Relaxed point defects in HgGa4SAs4 (Cm)

Each is one defect in a periodic cell, named by the atoms that it adds and removes. Nearby atoms may have rearranged, and its site needn't be the most stable one. Unless it was free, the lattice is the bulk crystal's, which may come from another functional.

One S vacancy (As20Ga20Hg5S4, charge +2), relaxed in r2SCAN:
49
Lattice="-4.8431 0 8.6498 -6.6991 10.0407 -0.0243 -6.6991 -10.0407 -0.0243" pbc="T T T"
S -5.992 -3.985 1.525
S -12.7 -2.031 1.517
S -12.703 1.997 1.517
S -5.987 3.96 1.515
Ga -3.675 -3.997 1.745
Ga -3.666 4.02 1.733
Ga -10.384 -2.038 1.755
Ga -3.114 0.009 1.784
Ga -10.391 2.059 1.771
As -9.628 -7.985 2.986
As -9.67 -4.032 2.956
As -9.755 0.009 2.966
As -9.663 4.054 2.956
As -9.633 8.007 2.995
Ga -7.265 -4.023 3.481
Ga -13.905 -2.015 3.512
Ga -13.903 2.049 3.514
Ga -7.255 4.051 3.474
Ga -7.542 0.012 3.891
As -13.315 -4.022 4.76
As -6.623 -2.029 4.767
As -13.347 0.014 4.772
As -6.612 2.052 4.756
As -13.314 4.048 4.77
Ga -10.871 -8.047 5.119
Ga -10.881 -4.024 5.085
Ga -10.931 0.004 5.149
Ga -10.876 4.048 5.085
Ga -10.88 8.073 5.125
As -10.288 -6.025 6.332
As -10.257 -2.02 6.331
As -10.22 2.026 6.305
As -10.288 6.038 6.337
As -10.284 -10.031 6.376
Ga -7.943 -6.009 6.878
Ga -7.909 -2.058 6.903
Ga -14.618 0.008 6.875
Ga -7.879 2.083 6.898
Ga -7.939 6.047 6.871
As -7.472 0.009 8.137
As -7.458 -4.031 8.228
As -14.213 -1.997 8.203
As -14.252 2.017 8.206
As -7.446 4.063 8.215
Hg -11.742 2.229 8.307
Hg -11.707 -2.287 8.397
Hg -11.602 -6.133 8.539
Hg -11.61 5.943 8.536
Hg -4.916 -0.105 8.6

One S vacancy (As20Ga20Hg5S4, charge -2), loosely relaxed in r2SCAN:
49
Lattice="-4.8431 0 8.6498 -6.6991 10.0407 -0.0243 -6.6991 -10.0407 -0.0243" pbc="T T T"
Hg -6.562 1.048 0.301
S -6.012 -3.856 1.504
S -12.677 -1.993 1.492
S -12.66 2.007 1.486
S -5.995 3.895 1.513
Ga -10.286 1.999 1.644
Ga -10.339 -1.926 1.74
Ga -10.385 -6.004 1.75
Ga -3.669 -3.97 1.777
Ga -4.297 0.036 2.017
As -9.673 -3.978 2.944
As -9.431 0.041 2.903
As -9.663 4.028 2.926
As -9.725 -8.024 2.976
As -3.002 -1.946 2.984
Ga -6.702 0.024 3.282
Ga -13.95 2.014 3.441
Ga -7.237 -3.955 3.507
Ga -13.957 -1.961 3.451
Ga -7.236 4.022 3.491
As -13.333 -3.99 4.72
As -13.292 0.026 4.719
As -13.331 4.044 4.707
As -6.613 -1.967 4.811
As -6.635 2.021 4.792
Ga -10.764 0.094 5.027
Ga -10.903 -7.962 5.143
Ga -10.89 -4.004 5.088
Ga -10.871 3.976 5.075
Ga -10.868 8.014 5.131
As -10.261 -1.972 6.267
As -10.257 -5.974 6.38
As -3.613 0.027 6.404
As -10.4 2.031 6.437
As -10.273 5.989 6.353
Ga -7.925 -1.933 6.931
Ga -14.615 0.089 6.865
Ga -8.026 1.966 6.885
Ga -14.581 4.009 6.864
Ga -7.909 6.004 6.874
As -14.215 -1.989 8.144
As -7.483 -3.992 8.21
As -13.96 2.041 8.162
As -7.475 4.001 8.212
Hg -11.66 -1.803 8.433
As -7.696 0.031 8.401
Hg -5.11 -0.069 8.526
Hg -11.639 5.837 8.544
Hg -11.628 -6.038 8.567

One S vacancy (As20Ga20Hg5S4, charge +1, atomic moments summing to 0.4 μB), relaxed in r2SCAN:
49
Lattice="-4.8431 0 8.6498 -6.6991 10.0407 -0.0243 -6.6991 -10.0407 -0.0243" pbc="T T T"
S -5.993 -3.999 1.537
S -12.708 -2.026 1.524
S -12.707 1.994 1.524
S -5.992 3.98 1.528
Ga -10.366 -6.01 1.734
Ga -3.67 -4.011 1.762
Ga -10.385 -2.003 1.771
Ga -3.411 0.006 1.785
Ga -10.389 2.016 1.788
As -9.665 -7.999 2.988
As -9.667 -4.013 2.977
As -9.674 0.002 2.976
As -9.659 4.031 2.968
As -9.665 8.015 2.993
Ga -7.23 0.013 3.418
Ga -7.246 -4.005 3.515
Ga -13.931 -1.991 3.507
Ga -13.929 2.023 3.508
Ga -7.24 4.031 3.508
As -6.629 -1.984 4.741
As -6.621 2.007 4.739
As -13.325 -4.007 4.76
As -13.331 0.012 4.776
As -13.323 4.031 4.767
Ga -10.9 -8.02 5.123
Ga -10.888 -4.012 5.112
Ga -10.884 0.005 5.124
Ga -10.878 4.041 5.104
Ga -10.906 8.048 5.125
As -10.228 2.016 6.325
As -10.278 -6.019 6.353
As -10.266 -2.003 6.358
As -3.595 0.009 6.389
As -10.269 6.038 6.357
Ga -7.927 -6.006 6.894
Ga -7.905 -2.015 6.869
Ga -14.629 0.003 6.878
Ga -7.877 2.041 6.874
Ga -7.91 6.039 6.894
As -7.473 -4.006 8.221
As -14.198 -1.993 8.219
As -7.477 0.007 8.175
As -14.25 2.01 8.216
As -7.461 4.036 8.22
Hg -11.724 2.159 8.373
Hg -11.617 -6.126 8.545
Hg -11.674 -2.196 8.484
Hg -11.63 5.94 8.531
Hg -4.923 -0.103 8.594

One S vacancy (As20Ga20Hg5S4, charge -1, atomic moments summing to 0.6 μB), loosely relaxed in r2SCAN:
49
Lattice="-4.8431 0 8.6498 -6.6991 10.0407 -0.0243 -6.6991 -10.0407 -0.0243" pbc="T T T"
Hg -6.445 0.928 0.882
S -5.992 -3.988 1.495
S -12.709 -2.036 1.485
S -12.695 2.041 1.466
S -5.99 3.949 1.522
Ga -3.827 0.08 1.561
Ga -10.379 -5.991 1.741
Ga -10.351 2.045 1.658
Ga -10.349 6.059 1.743
Ga -10.399 -1.961 1.776
As -3.001 -1.907 2.908
As -2.986 2.011 2.931
As -9.663 -3.979 2.97
As -9.81 0.067 3.016
As -9.67 4.029 2.973
Ga -7.37 0.147 3.331
Ga -7.225 -3.956 3.491
Ga -13.973 -1.946 3.453
Ga -13.946 2.06 3.452
Ga -7.238 4.081 3.485
As -13.32 -3.957 4.746
As -6.626 -1.88 4.65
As -13.361 0.047 4.742
As -6.662 2.057 4.741
As -13.313 4.062 4.738
Ga -10.9 -8.009 5.062
Ga -10.867 -4.007 5.119
Ga -4.182 -1.95 5.072
Ga -10.94 0.105 5.191
Ga -10.866 3.953 5.168
As -10.246 -9.999 6.331
As -10.217 -6.041 6.337
As -10.251 -1.965 6.334
As -10.288 6.062 6.307
As -10.436 1.992 6.628
Ga -7.869 -1.954 6.829
Ga -8.017 2.018 6.83
Ga -14.587 0.101 6.894
Ga -14.535 3.953 6.909
Ga -7.93 6.065 6.878
As -7.383 0.044 8.136
As -7.474 -3.992 8.185
As -14.194 -1.955 8.211
As -7.516 4.037 8.183
As -13.864 1.981 8.265
Hg -11.676 -6.123 8.446
Hg -11.646 -2.111 8.481
Hg -11.634 5.821 8.499
Hg -4.863 -0.083 8.554

One S vacancy (As20Ga20Hg5S4, charge -3, atomic moments summing to 0.6 μB), loosely relaxed in r2SCAN:
49
Lattice="-4.8431 0 8.6498 -6.6991 10.0407 -0.0243 -6.6991 -10.0407 -0.0243" pbc="T T T"
Hg -6.256 -1.622 0.451
Hg -6.57 1.491 0.698
Ga -4.136 -0.213 1.42
S -5.981 -4.175 1.531
S -12.664 -2.003 1.482
S -12.743 2.001 1.486
S -5.98 4.211 1.581
Ga -10.32 -1.974 1.718
Ga -10.39 1.985 1.677
Ga -10.377 -6.02 1.778
Ga -10.348 5.991 1.76
As -3.135 1.858 2.847
As -2.979 -1.962 2.905
As -9.638 -3.998 2.984
As -9.738 0.029 3
Ga -7.202 0.186 3.046
As -9.653 3.974 2.974
Ga -7.353 -8.058 3.462
Ga -7.2 -3.997 3.51
Ga -13.956 -1.986 3.454
Ga -7.227 4.054 3.538
As -6.63 -1.88 4.608
As -13.357 0.017 4.743
As -13.35 4.001 4.743
As -13.327 -3.971 4.775
As -6.668 2.008 4.75
Ga -10.88 -3.984 5.124
Ga -4.198 -1.99 5.059
Ga -4.213 1.981 5.073
Ga -10.865 3.942 5.148
Ga -10.902 0.039 5.165
As -10.262 -6.053 6.296
As -16.928 -0.013 6.318
As -10.234 6.061 6.32
As -10.358 -1.989 6.429
As -10.446 1.994 6.576
Ga -7.937 -1.95 6.733
Ga -8.026 2.014 6.827
Ga -14.55 -3.908 6.93
Ga -14.554 0.018 6.93
Ga -14.603 3.979 6.892
As -7.46 0.018 8.129
As -7.527 -3.974 8.166
As -14 2.021 8.224
As -7.543 4.033 8.2
As -13.868 -1.941 8.284
Hg -11.695 -6.135 8.435
Hg -4.933 -0.077 8.525
Hg -11.683 5.97 8.45

One As vacancy (As19Ga20Hg5S5, charge +3), relaxed in r2SCAN:
49
Lattice="-4.8431 0 8.6498 -6.6991 10.0407 -0.0243 -6.6991 -10.0407 -0.0243" pbc="T T T"
Hg -12.874 -0.114 -0.037
S -6.011 -4.046 1.492
S -5.995 -0.009 1.547
S -12.705 1.999 1.523
S -6.016 4.014 1.493
S -12.705 -2.068 1.553
Ga -3.725 -4.033 1.758
Ga -10.356 -2.027 1.757
Ga -10.364 2.041 1.751
Ga -3.732 4.054 1.753
Ga -3.864 0.012 2.275
As -9.69 0.01 2.944
As -9.64 -7.96 2.963
As -9.668 -4.022 2.972
As -9.666 4.034 2.969
As -9.645 7.982 2.977
Ga -7.249 -4.053 3.454
Ga -13.93 -1.976 3.536
Ga -7.309 0.018 3.499
Ga -13.925 2.012 3.517
Ga -7.247 4.087 3.458
As -6.617 -2.016 4.705
As -6.621 2.047 4.705
As -13.307 -3.995 4.758
As -13.317 0.019 4.773
As -13.314 4.026 4.751
Ga -10.9 -7.937 5.107
Ga -10.876 -3.981 5.113
Ga -10.865 0.019 5.076
Ga -10.883 4.013 5.104
Ga -10.9 7.973 5.126
As -10.243 -5.982 6.35
As -3.6 0.021 6.27
As -10.3 -1.95 6.398
As -10.312 1.984 6.393
As -10.241 6 6.35
Ga -7.997 -2.417 6.623
Ga -8.004 2.448 6.636
Ga -14.582 -3.974 6.861
Ga -14.621 0.017 6.854
Ga -14.585 4 6.857
As -14.201 -1.978 8.195
As -14.205 2.006 8.195
As -7.435 -4.045 8.257
As -7.415 4.079 8.269
Hg -11.566 -6.144 8.509
Hg -11.587 5.938 8.499
Hg -11.687 -2.145 8.564
Hg -11.685 1.954 8.576

One As vacancy (As19Ga20Hg5S5, charge -3), loosely relaxed in r2SCAN:
49
Lattice="-4.8431 0 8.6498 -6.6991 10.0407 -0.0243 -6.6991 -10.0407 -0.0243" pbc="T T T"
S -5.916 -4.065 1.442
S -12.699 -1.901 1.492
S -5.875 0.007 1.533
S -12.667 1.919 1.544
S -5.922 4.026 1.477
Ga -3.431 0.038 1.71
Ga -10.304 -6.045 1.755
Ga -10.403 -1.996 1.757
Ga -10.366 2.025 1.774
Ga -10.301 6.081 1.754
As -9.643 -4.012 2.967
As -9.643 0.003 2.99
As -9.622 4.049 2.976
As -9.593 -8.011 3.057
As -9.62 8.064 3.054
Ga -7.187 -4.045 3.397
Ga -7.166 4.048 3.444
Ga -13.883 -1.984 3.48
Ga -7.181 0.018 3.469
Ga -13.874 2.028 3.523
As -6.563 -2.079 4.623
As -6.574 2.072 4.692
As -13.267 -4 4.757
As -13.337 0.008 4.843
As -13.273 4.047 4.771
Ga -10.821 -4.009 5.148
Ga -10.826 4.041 5.149
Ga -10.846 -8.092 5.157
Ga -10.848 0.007 5.159
Ga -10.849 8.107 5.166
As -10.134 2.019 6.349
As -10.238 -6.049 6.376
As -10.119 -2.003 6.361
As -10.228 6.065 6.38
As -3.856 0.009 6.649
Ga -7.656 -2.11 6.82
Ga -14.564 -3.943 6.896
Ga -14.825 -0.003 6.892
Ga -7.712 2.051 6.895
Ga -14.578 3.953 6.901
Hg -7.191 -0.042 8.11
As -7.41 -4.106 8.219
As -14.135 -1.947 8.224
As -14.157 1.949 8.217
As -7.42 4.098 8.215
Hg -11.567 -2.027 8.488
Hg -11.588 1.86 8.463
Hg -11.588 -6.258 8.569
Hg -11.561 6.071 8.592

One As vacancy (As19Ga20Hg5S5, charge +1), relaxed in r2SCAN:
49
Lattice="-4.8431 0 8.6498 -6.6991 10.0407 -0.0243 -6.6991 -10.0407 -0.0243" pbc="T T T"
S -5.964 -4.052 1.504
S -12.713 -1.878 1.475
S -5.834 -0.014 1.482
S -12.7 1.877 1.496
S -5.962 4.025 1.491
Ga -10.414 -1.999 1.743
Ga -10.359 -6.026 1.761
Ga -3.488 -0.02 1.815
Ga -10.39 2.018 1.753
Ga -10.353 6.04 1.765
As -9.582 -8.018 2.975
As -9.647 -4.002 2.964
As -9.645 0.002 2.957
As -9.638 4.027 2.971
As -9.593 8.015 3.012
Ga -7.202 0.003 3.448
Ga -7.221 -4.048 3.462
Ga -13.857 -1.989 3.474
Ga -13.862 2.006 3.491
Ga -7.197 4.077 3.458
As -6.564 -2.013 4.708
As -6.553 2.028 4.686
As -13.261 -3.993 4.76
As -13.361 0.002 4.83
As -13.271 4.023 4.753
Ga -10.822 -8.113 5.148
Ga -10.817 -4.007 5.127
Ga -10.873 0.005 5.105
Ga -10.837 4.05 5.123
Ga -10.841 8.101 5.165
As -10.203 -6.033 6.328
As -10.218 -1.957 6.413
As -10.286 1.993 6.392
As -10.234 6.046 6.367
As -3.834 -0.006 6.627
Ga -7.947 2.385 6.647
Ga -7.858 -2.193 6.766
Ga -14.567 -3.984 6.863
Ga -14.763 0.007 6.929
Ga -14.552 4.009 6.856
As -14.17 -1.992 8.217
As -14.177 2.01 8.211
As -7.394 -4.025 8.255
Hg -6.348 -0.168 8.335
As -7.354 4.059 8.272
Hg -11.48 -6.246 8.547
Hg -11.642 -2.094 8.563
Hg -11.658 1.893 8.587
Hg -11.521 6.105 8.599

One As vacancy (As19Ga20Hg5S5, charge -1), relaxed in r2SCAN:
49
Lattice="-4.8431 0 8.6498 -6.6991 10.0407 -0.0243 -6.6991 -10.0407 -0.0243" pbc="T T T"
Hg -1.213 -0.108 0.04
S -5.669 -0.012 1.355
S -5.981 -4.02 1.496
S -12.682 -1.953 1.549
S -5.972 4.021 1.483
S -12.677 1.966 1.57
Ga -3.636 -3.934 1.723
Ga -3.643 3.949 1.729
Ga -10.378 -2.006 1.764
Ga -3.248 -0.03 1.816
Ga -10.36 2.032 1.764
As -9.637 -4.049 2.931
As -9.586 0.01 2.93
As -9.628 4.078 2.928
As -9.606 -8.013 3.07
As -9.617 7.998 3.106
Ga -7.044 0.018 3.298
Ga -7.218 -4.016 3.475
Ga -13.883 -2.034 3.526
Ga -13.895 2.049 3.538
Ga -7.195 4.042 3.468
As -6.572 -1.964 4.677
As -6.563 1.999 4.65
As -13.265 -4.042 4.799
As -13.436 0.003 4.828
As -13.282 4.067 4.789
Ga -10.806 -4.042 5.108
Ga -10.956 0.028 5.052
Ga -10.829 4.068 5.089
Ga -10.867 -8.101 5.206
Ga -10.867 8.083 5.236
As -10.227 -1.934 6.295
As -10.269 1.992 6.276
As -10.228 -6.023 6.398
As -10.266 6.012 6.422
Ga -7.876 -1.373 6.714
As -3.866 -0.008 6.713
Ga -7.904 1.431 6.689
Ga -7.872 -5.861 6.927
Ga -7.891 5.866 6.934
Ga -14.778 0.001 6.97
As -7.521 -3.663 8.126
As -14.178 -2.07 8.21
As -14.175 2.075 8.203
As -7.499 3.685 8.152
Hg -11.621 -2.038 8.463
Hg -11.626 1.881 8.468
Hg -11.669 -6.165 8.568
Hg -11.706 6.039 8.6

One As vacancy (As19Ga20Hg5S5, charge +2, atomic moments summing to 0.5 μB), relaxed in r2SCAN:
49
Lattice="-4.8431 0 8.6498 -6.6991 10.0407 -0.0243 -6.6991 -10.0407 -0.0243" pbc="T T T"
Hg -12.953 -0.116 -0.032
Hg -6.841 1.88 -0.022
S -6.002 -4.04 1.525
S -5.979 -0.024 1.545
S -12.709 2.006 1.526
S -5.995 4.005 1.517
S -12.715 -2.071 1.562
Ga -3.629 -0.009 1.68
Ga -10.392 -6.019 1.777
Ga -3.697 -4.002 1.809
Ga -10.367 -2.022 1.767
Ga -10.367 2.032 1.758
As -9.663 -8.042 2.935
As -9.667 -4.015 2.988
As -9.685 0.007 2.961
As -9.665 4.028 2.978
As -9.668 8.048 2.963
Ga -7.25 -4.043 3.485
Ga -13.973 -1.984 3.535
Ga -7.278 0.013 3.484
Ga -13.968 2.022 3.506
Ga -7.244 4.08 3.476
As -6.624 -2.001 4.74
As -6.625 2.035 4.721
As -13.309 -3.99 4.769
As -13.332 0.022 4.771
As -13.318 4.02 4.761
Ga -10.896 -7.97 5.067
Ga -10.872 -3.977 5.131
Ga -10.881 0.018 5.093
Ga -10.883 4.014 5.114
Ga -10.899 8.007 5.1
As -10.245 -6.001 6.33
As -3.609 0.024 6.291
As -10.254 6.019 6.343
As -10.308 -1.948 6.425
As -10.334 1.987 6.413
Ga -7.988 -2.338 6.702
Ga -8.01 2.412 6.671
Ga -7.896 -6.028 6.886
Ga -14.596 -3.98 6.869
Ga -14.627 0.02 6.865
As -14.205 -1.982 8.205
As -14.2 2.015 8.202
As -7.45 -4.041 8.277
As -7.422 4.08 8.285
Hg -11.566 -6.117 8.503
Hg -11.597 5.907 8.504
Hg -11.686 -2.088 8.616

One As vacancy (As19Ga20Hg5S5, charge -2, atomic moments summing to 0.6 μB), loosely relaxed in r2SCAN:
49
Lattice="-4.8431 0 8.6498 -6.6991 10.0407 -0.0243 -6.6991 -10.0407 -0.0243" pbc="T T T"
S -5.937 -4.045 1.497
S -12.705 -1.889 1.487
S -5.887 -0.026 1.528
S -12.655 1.926 1.512
S -5.916 4.035 1.455
Ga -10.296 -6.05 1.726
Ga -10.412 -2.002 1.755
Ga -3.496 -0.102 1.765
Ga -10.359 2.015 1.768
Ga -10.322 6.044 1.787
As -9.577 -8.052 2.967
As -9.636 -4.018 2.962
As -9.644 -0.006 2.988
As -9.614 4.024 2.984
As -9.611 8.001 3.097
Ga -7.158 4.073 3.42
Ga -7.198 -4.025 3.46
Ga -13.859 -1.984 3.484
Ga -7.193 0.018 3.483
Ga -13.864 2.021 3.484
As -6.54 2.09 4.64
As -6.585 -2.033 4.726
As -13.259 -3.997 4.756
As -13.333 0.019 4.832
As -13.273 4.035 4.764
Ga -10.815 -8.117 5.106
Ga -10.813 -4.028 5.132
Ga -10.826 4.031 5.147
Ga -10.851 0.021 5.154
Ga -10.855 8.112 5.206
As -10.21 -6.06 6.344
As -10.117 2.019 6.349
As -10.176 -2.002 6.38
As -10.229 6.052 6.379
As -3.831 0.027 6.645
Ga -7.681 2.106 6.81
Ga -14.563 -3.939 6.884
Ga -7.783 -2.132 6.892
Ga -14.8 0.023 6.889
Ga -14.56 3.974 6.891
Hg -7.21 0.05 8.115
As -14.162 -1.942 8.218
As -14.134 1.974 8.219
As -7.393 4.103 8.197
As -7.405 -4.092 8.263
Hg -11.56 -6.231 8.55
Hg -11.611 -2.05 8.523
Hg -11.573 1.876 8.463
Hg -11.543 6.088 8.595

One Hg vacancy (As20Ga20Hg4S5, charge -2), relaxed in r2SCAN:
49
Lattice="-4.8431 0 8.6498 -6.6991 10.0407 -0.0243 -6.6991 -10.0407 -0.0243" pbc="T T T"
S -5.992 -4.042 1.52
S -12.717 -1.918 1.463
S -5.971 -0.005 1.51
S -12.684 1.936 1.512
S -5.988 4.025 1.522
Ga -3.594 0.012 1.625
Ga -10.437 -2.003 1.743
Ga -10.354 -6.034 1.752
Ga -3.66 -3.978 1.778
Ga -10.397 2.03 1.753
As -9.658 -8.051 2.962
As -9.667 -4.005 2.968
As -9.674 0.005 2.969
As -9.655 4.038 2.97
As -9.667 8.074 2.974
Ga -13.919 -1.985 3.426
Ga -7.235 -3.99 3.502
Ga -7.234 0.018 3.493
Ga -13.924 2.022 3.461
Ga -7.222 4.029 3.51
As -13.321 -3.988 4.752
As -6.618 -1.991 4.767
As -13.369 0.009 4.774
As -6.615 2.019 4.772
As -13.325 4.031 4.758
Ga -10.851 -8.134 5.132
Ga -10.873 -4.01 5.124
Ga -10.916 0.009 5.116
Ga -10.874 4.034 5.121
Ga -4.162 -1.89 5.168
As -10.28 -6.049 6.335
As -10.245 2.004 6.349
As -10.283 6.059 6.341
As -10.234 -1.99 6.361
As -3.795 0.007 6.636
Ga -14.788 0.014 6.842
Ga -7.925 -5.999 6.905
Ga -7.861 -1.887 6.934
Ga -7.877 1.91 6.935
Ga -7.924 6.034 6.901
As -7.479 -3.977 8.214
As -14.2 -1.983 8.198
As -7.105 0.01 8.248
As -14.201 2.01 8.191
As -7.477 4.002 8.208
Hg -11.626 -6.251 8.543
Hg -11.653 -2.095 8.509
Hg -11.655 1.903 8.5
Hg -11.618 6.069 8.566

One Ga vacancy (As20Ga19Hg5S5, charge -3), loosely relaxed in r2SCAN:
49
Lattice="-4.8431 0 8.6498 -6.6991 10.0407 -0.0243 -6.6991 -10.0407 -0.0243" pbc="T T T"
S -12.697 -1.998 1.502
S -12.694 2.011 1.52
S -5.962 -4.028 1.552
S -5.968 -0.034 1.573
S -5.955 4.024 1.552
Ga -10.391 -1.996 1.747
Ga -10.385 2.033 1.748
Ga -10.295 -6.098 1.828
Ga -10.304 6.136 1.821
As -2.99 -1.761 2.835
As -2.954 1.823 2.867
As -9.645 -3.999 2.976
As -9.705 0.016 2.987
As -9.649 4.039 2.976
Ga -7.259 0.014 3.429
Ga -7.319 -7.978 3.515
Ga -7.218 -3.972 3.523
Ga -7.218 4.012 3.522
Ga -7.338 8.039 3.486
As -13.318 -3.995 4.755
As -6.607 -1.963 4.775
As -13.35 0.018 4.754
As -6.61 1.992 4.773
As -13.304 4.046 4.77
Ga -10.817 -8.034 4.992
Ga -10.814 8.074 4.983
Ga -10.872 -3.991 5.12
Ga -10.921 0.018 5.135
Ga -10.86 4.026 5.132
As -10.268 -6.034 6.33
As -10.262 6.066 6.333
As -10.265 -1.993 6.371
As -3.576 0.012 6.369
As -10.265 2.012 6.38
Ga -7.909 -5.994 6.902
Ga -7.869 -1.882 6.927
Ga -14.623 0.016 6.879
Ga -7.868 1.882 6.932
Ga -7.901 6.016 6.903
As -7.497 -3.983 8.223
As -14.157 -2.004 8.206
As -14.151 2.03 8.207
As -7.5 3.99 8.221
Hg -5.142 -0.09 8.409
Hg -11.647 -6.116 8.52
As -7.676 -0.008 8.48
Hg -11.642 5.941 8.526
Hg -11.594 -1.954 8.618
Hg -11.598 1.78 8.614

One Ga vacancy (As20Ga19Hg5S5, charge -2, atomic moments summing to 0.6 μB), relaxed in r2SCAN:
49
Lattice="-4.8431 0 8.6498 -6.6991 10.0407 -0.0243 -6.6991 -10.0407 -0.0243" pbc="T T T"
Hg -6.756 -1.927 -0.015
S -12.706 -1.991 1.494
S -12.675 2.015 1.495
S -5.967 4.028 1.549
S -5.969 -4.016 1.554
S -5.954 -0.016 1.6
Ga -10.4 -2.001 1.739
Ga -10.367 2.032 1.745
Ga -10.321 -6.078 1.785
Ga -10.314 6.131 1.825
As -2.992 -1.75 2.831
As -2.932 1.87 2.87
As -9.647 -4.004 2.979
As -9.708 0.009 2.984
As -9.643 4.041 2.979
Ga -7.271 0.008 3.438
Ga -7.223 -3.978 3.525
Ga -13.958 2.019 3.462
Ga -7.212 4.016 3.529
Ga -7.339 8.031 3.477
As -13.311 -3.988 4.756
As -6.622 -1.958 4.801
As -13.343 0.001 4.756
As -6.625 1.99 4.785
As -13.312 4.034 4.755
Ga -4.126 -1.988 4.997
Ga -4.149 1.96 5.02
Ga -10.863 -3.992 5.123
Ga -10.912 0.015 5.133
Ga -10.853 4.01 5.128
As -10.253 -6.043 6.308
As -10.271 6.057 6.326
As -10.265 -1.982 6.398
As -3.581 -0.011 6.365
As -10.271 2.006 6.389
Ga -7.895 -6.02 6.889
Ga -14.622 0.011 6.874
Ga -7.877 1.902 6.948
Ga -7.9 6.027 6.893
Ga -7.875 -1.907 6.96
As -7.503 -3.995 8.231
As -14.16 -2.001 8.204
As -14.145 2.02 8.202
As -7.488 4.01 8.21
Hg -5.157 -0.072 8.392
Hg -11.634 -6.095 8.506
As -7.688 0.027 8.528
Hg -11.637 5.964 8.525
Hg -11.595 1.782 8.623

One interstitial S atom (As20Ga20Hg5S6, charge -2), loosely relaxed in r2SCAN:
51
Lattice="-4.8431 0 8.6498 -6.6991 10.0407 -0.0243 -6.6991 -10.0407 -0.0243" pbc="T T T"
S -5.974 -0.18 1.547
S -12.668 2.194 1.534
S -5.271 6.108 1.494
S -5.927 -4.026 1.599
Ga -10.519 -2.146 1.682
S -6.002 3.183 1.727
Ga -3.879 4.245 1.687
Ga -3.671 0.046 1.827
Ga -10.368 2.006 1.819
Ga -10.321 6.026 1.768
S -12.598 -0.96 1.899
As -9.652 -7.926 2.913
As -9.61 -0.06 2.926
As -9.434 -4.007 3.031
As -9.619 4.011 2.982
As -9.611 8.052 2.951
Ga -13.904 -1.926 3.496
Ga -7.226 0.034 3.512
Ga -13.95 2.011 3.481
Ga -7.201 3.949 3.489
Ga -7.114 -4 3.62
As -13.267 -4.017 4.653
As -6.566 -1.964 4.822
As -13.276 3.987 4.799
As -13.333 0.051 4.862
As -6.619 1.989 4.865
Ga -10.804 -4.014 5.044
Ga -10.859 -0.005 5.049
Ga -10.861 -8.021 5.059
Ga -10.85 3.988 5.099
Ga -10.835 8.034 5.076
As -10.294 -6.025 6.342
As -10.292 -2.016 6.337
As -16.936 -0.001 6.281
As -10.233 1.971 6.328
As -10.243 6.009 6.269
Ga -7.871 6.028 6.808
Ga -7.939 -6.065 6.873
Ga -7.942 -1.989 6.869
Ga -14.608 0.009 6.935
Ga -7.893 2.003 6.949
As -7.562 -4.033 8.177
As -14.176 -2.036 8.189
As -7.538 -0.017 8.247
As -14.244 2.006 8.241
As -7.5 4.05 8.22
Hg -5.003 -0.133 8.413
Hg -11.717 1.762 8.394
Hg -11.769 5.994 8.365
Hg -11.658 -6.069 8.539
Hg -11.632 -2.164 8.546

One interstitial S atom (As20Ga20Hg5S6, charge -1, atomic moments summing to 0.7 μB), relaxed in r2SCAN:
51
Lattice="-4.8431 0 8.6498 -6.6991 10.0407 -0.0243 -6.6991 -10.0407 -0.0243" pbc="T T T"
S -12.681 2.084 1.529
S -5.369 6.096 1.527
S -5.934 -4.031 1.59
S -5.977 -0.098 1.552
Ga -10.463 -5.854 1.722
Ga -10.407 -2.141 1.723
S -6.013 3.415 1.65
S -12.618 -1.222 1.775
Ga -3.666 0.052 1.816
Ga -10.37 1.983 1.796
Ga -10.322 6.024 1.767
As -9.642 -7.947 2.942
As -9.611 -0.058 2.944
As -9.621 8.059 2.945
As -9.631 3.995 2.967
As -9.461 -4.014 3.064
Ga -13.925 -1.93 3.521
Ga -7.226 0.024 3.524
Ga -13.942 2.016 3.496
Ga -7.222 3.956 3.517
Ga -7.115 -3.998 3.61
As -13.283 -4.016 4.681
As -6.571 -1.969 4.823
As -13.33 0.045 4.845
As -13.28 3.995 4.793
As -6.617 1.989 4.851
Ga -10.864 -8.017 5.077
Ga -10.835 -4.013 5.093
Ga -10.865 -0.009 5.06
Ga -10.853 3.991 5.083
Ga -10.838 8.044 5.069
As -10.221 6.012 6.243
As -16.925 0.001 6.279
As -10.239 1.981 6.314
As -10.296 -6.031 6.36
As -10.298 -2.005 6.353
Ga -7.865 6.028 6.835
Ga -7.939 -6.057 6.875
Ga -7.946 -1.989 6.873
Ga -14.601 0.011 6.932
Ga -7.907 2.019 6.937
As -7.569 -4.026 8.179
As -14.166 -2.033 8.195
As -7.548 -0.001 8.237
As -14.221 2.009 8.233
As -7.489 4.05 8.229
Hg -11.775 6.006 8.268
Hg -5.019 -0.051 8.381
Hg -11.691 1.773 8.403
Hg -11.649 -6.103 8.564
Hg -11.623 -2.138 8.57
